Relaxed surfaces of MgHg4Te5 (R3m)

Miller indices refer to the conventional cell with roughly a = 4.6 Å, c = 56.4 Å. A slab's termination, or an adsorbate's site, needn't be the most stable one. Unless it was free, the lattice is the bulk crystal's, which may come from another functional.

A (0 1 -1 20) slab (20 Hg, 5 Mg and 25 Te atoms), relaxed in r2SCAN+rVV10 with the first 10 atoms held:
50
Lattice="4.6098 0 0 0 32.5461 0 0 0 23.6044" pbc="T T F"
Te 0 1.608 11.774
Hg 2.305 3.236 11.775
Te 0 8.129 11.791
Hg 2.305 9.76 11.796
Te 0 14.652 11.811
Hg 2.305 16.286 11.82
Te 0 21.188 11.849
Mg 2.305 22.757 11.766
Te 0 27.632 11.756
Hg 2.305 29.266 11.765
Te 0 1.533 6.944
Te 0 8.073 6.946
Te 0 14.585 6.955
Te 0 21.052 6.968
Te 0 27.554 7.086
Hg 2.305 2.835 7.771
Hg 2.305 9.372 7.782
Hg 2.305 15.88 7.793
Hg 2.305 22.351 7.781
Mg 2.305 28.833 7.776
Hg 0 0.098 9.348
Hg 0 6.63 9.339
Hg 0 13.159 9.359
Hg 0 19.667 9.407
Mg 0 26.055 9.394
Te 2.305 4.965 9.527
Te 2.305 11.493 9.549
Te 2.305 30.977 9.489
Te 2.305 17.997 9.565
Te 2.305 24.47 9.574
Te 2.305 4.951 14.036
Te 2.305 24.436 13.999
Te 2.305 30.96 14.025
Te 2.305 11.482 14.054
Te 2.305 17.98 14.123
Hg 0 0.081 14.203
Hg 0 6.614 14.235
Mg 0 19.56 14.156
Hg 0 26.111 14.193
Hg 0 13.141 14.277
Hg 2.305 22.273 15.729
Hg 2.305 2.812 15.783
Hg 2.305 9.35 15.809
Mg 2.305 15.831 15.818
Hg 2.305 28.823 15.776
Te 0 1.507 16.607
Te 0 8.046 16.634
Te 0 14.615 16.648
Te 0 20.979 16.552
Te 0 27.523 16.6

A (11-20) slab (20 Hg, 5 Mg and 25 Te atoms), relaxed in r2SCAN+rVV10:
50
Lattice="7.9845 0 0 2.6615 18.7324 0 0 0 23.5397" pbc="T T F"
Te 8.011 2.853 6.892
Te 5.333 6.616 6.904
Te 2.664 10.345 6.929
Te 8.001 14.137 6.929
Te 5.375 17.934 7.026
Mg 0.297 0.257 7.744
Hg 5.618 3.988 7.726
Hg 8.264 11.5 7.749
Hg 2.929 7.706 7.758
Hg 5.62 15.281 7.778
Hg 1.179 3.617 9.32
Hg 6.505 7.413 9.31
Hg 3.83 11.155 9.334
Hg 9.171 14.917 9.341
Mg 6.572 18.688 9.407
Te 3.895 2.755 9.506
Te 1.199 6.468 9.51
Te 6.53 10.261 9.506
Te 3.876 14.006 9.508
Te 9.218 17.798 9.497
Te 7.939 2.748 11.77
Hg 5.284 3.754 11.77
Te 5.285 6.571 11.77
Hg 2.594 7.442 11.77
Te 2.601 10.285 11.77
Hg 7.922 11.235 11.77
Te 7.926 14.072 11.77
Hg 5.252 15.01 11.77
Te 5.262 17.866 11.77
Mg 10.555 18.667 11.77
Te 3.895 2.755 14.034
Te 1.199 6.468 14.03
Te 6.53 10.261 14.034
Te 3.876 14.006 14.032
Te 9.218 17.798 14.043
Mg 6.572 18.688 14.133
Hg 1.179 3.617 14.22
Hg 6.505 7.413 14.23
Hg 3.83 11.155 14.205
Hg 9.171 14.917 14.199
Mg 0.297 0.257 15.796
Hg 5.618 3.988 15.814
Hg 2.929 7.706 15.782
Hg 8.264 11.5 15.79
Hg 5.62 15.281 15.762
Te 5.375 17.934 16.514
Te 8.011 2.853 16.648
Te 5.333 6.616 16.635
Te 2.664 10.345 16.61
Te 8.001 14.137 16.61

A (11-23) slab (20 Hg, 5 Mg and 25 Te atoms), relaxed in r2SCAN+rVV10 with the first 18 atoms held:
50
Lattice="7.9845 0 0 -1.3307 18.8736 0 0 0 25.4128" pbc="T T F"
Te 0 1.659 10.815
Hg 5.323 2.6 10.931
Te 5.323 5.401 11.275
Hg 2.661 6.331 11.39
Te 2.661 9.139 11.735
Hg 0 10.075 11.85
Te 0 12.882 12.196
Hg 5.323 13.822 12.312
Te 5.323 16.646 12.659
Mg 2.661 17.475 12.761
Te 3.992 1.378 13.103
Hg 1.331 2.319 13.218
Te 1.331 5.119 13.563
Hg 6.654 6.05 13.677
Te 6.654 8.858 14.023
Hg 3.992 9.793 14.138
Te 3.992 12.6 14.483
Hg 1.331 13.541 14.599
Te 2.477 9.242 7.059
Hg 0.908 11.307 7.513
Te 0.051 13.843 7.488
Te 5.449 17.242 7.999
Te 4.21 2.065 8.39
Hg 5.512 14.544 8.58
Te 1.578 5.811 8.822
Mg 3.066 18.256 8.86
Hg 4.007 9.762 9.227
Hg 1.82 3.126 9.292
Te 6.763 9.543 9.353
Hg 7.178 6.834 9.704
Hg 1.415 14.001 9.938
Te 3.963 12.838 10.016
Te 1.328 16.865 10.438
Mg 6.665 17.747 10.43
Te 1.317 16.403 14.938
Mg 6.629 17.209 15.097
Te -0.044 1.143 15.397
Hg 5.179 1.995 15.575
Te 5.021 4.872 15.704
Hg 0.384 10.007 15.867
Hg 2.23 6.24 15.968
Hg 5.75 13.665 16.32
Te 2.808 8.83 16.561
Mg 3.072 17.314 16.814
Te 0.177 12.511 16.984
Hg 1.826 2.046 17.213
Hg 7.154 4.81 17.237
Te 5.481 16.203 17.404
Te 4.207 0.925 17.988
Te 1.549 4.633 18.325

A (11-26) slab (20 Hg, 5 Mg and 25 Te atoms), relaxed in r2SCAN+rVV10 with the first 18 atoms held:
50
Lattice="7.9845 0 0 2.6615 19.2912 0 0 0 25.2735" pbc="T T F"
Te 2.661 8.941 10.735
Hg 7.984 9.857 10.961
Te 3.992 1.072 11.172
Hg 1.331 1.993 11.399
Te 7.984 12.603 11.636
Hg 5.323 13.523 11.863
Te 1.331 4.733 12.073
Hg 6.654 5.643 12.297
Te 5.323 16.286 12.543
Mg 2.661 17.097 12.742
Te 6.654 8.39 12.973
Hg 3.992 9.306 13.199
Te 7.984 0.522 13.411
Hg 5.323 1.442 13.637
Te 3.992 12.052 13.874
Hg 9.315 12.972 14.101
Te 5.323 4.182 14.311
Hg 2.661 5.092 14.535
Te 7.932 13.316 6.999
Te 1.362 5.441 7.476
Hg 6.321 15.26 7.706
Te 5.438 17.764 8.038
Hg 7.438 7.102 8.275
Te 6.865 9.743 8.372
Te 8.157 1.664 8.842
Mg 2.919 18.227 9.04
Te 4.14 13.317 9.315
Hg 9.369 13.599 9.284
Hg 4.452 10.573 9.387
Hg 5.837 2.747 9.796
Te 5.37 5.466 9.827
Hg 2.596 6.11 9.78
Te 9.275 16.553 10.401
Mg 6.724 17.647 10.497
Te 9.356 15.8 14.847
Mg 6.656 16.572 14.962
Te 2.37 7.913 15.088
Hg 7.575 9.295 15.425
Te 3.72 0.042 15.536
Hg 5.74 12.932 15.806
Hg 0.917 1.34 15.915
Hg 7.137 5.036 16.217
Te 8.173 11.754 16.422
Hg 4.504 7.743 16.603
Mg 3.223 16.53 16.717
Te 1.542 3.827 16.857
Hg 8.502 19.071 17.068
Te 5.59 15.326 17.202
Te 6.89 7.447 17.643
Te 2.891 18.869 18.174
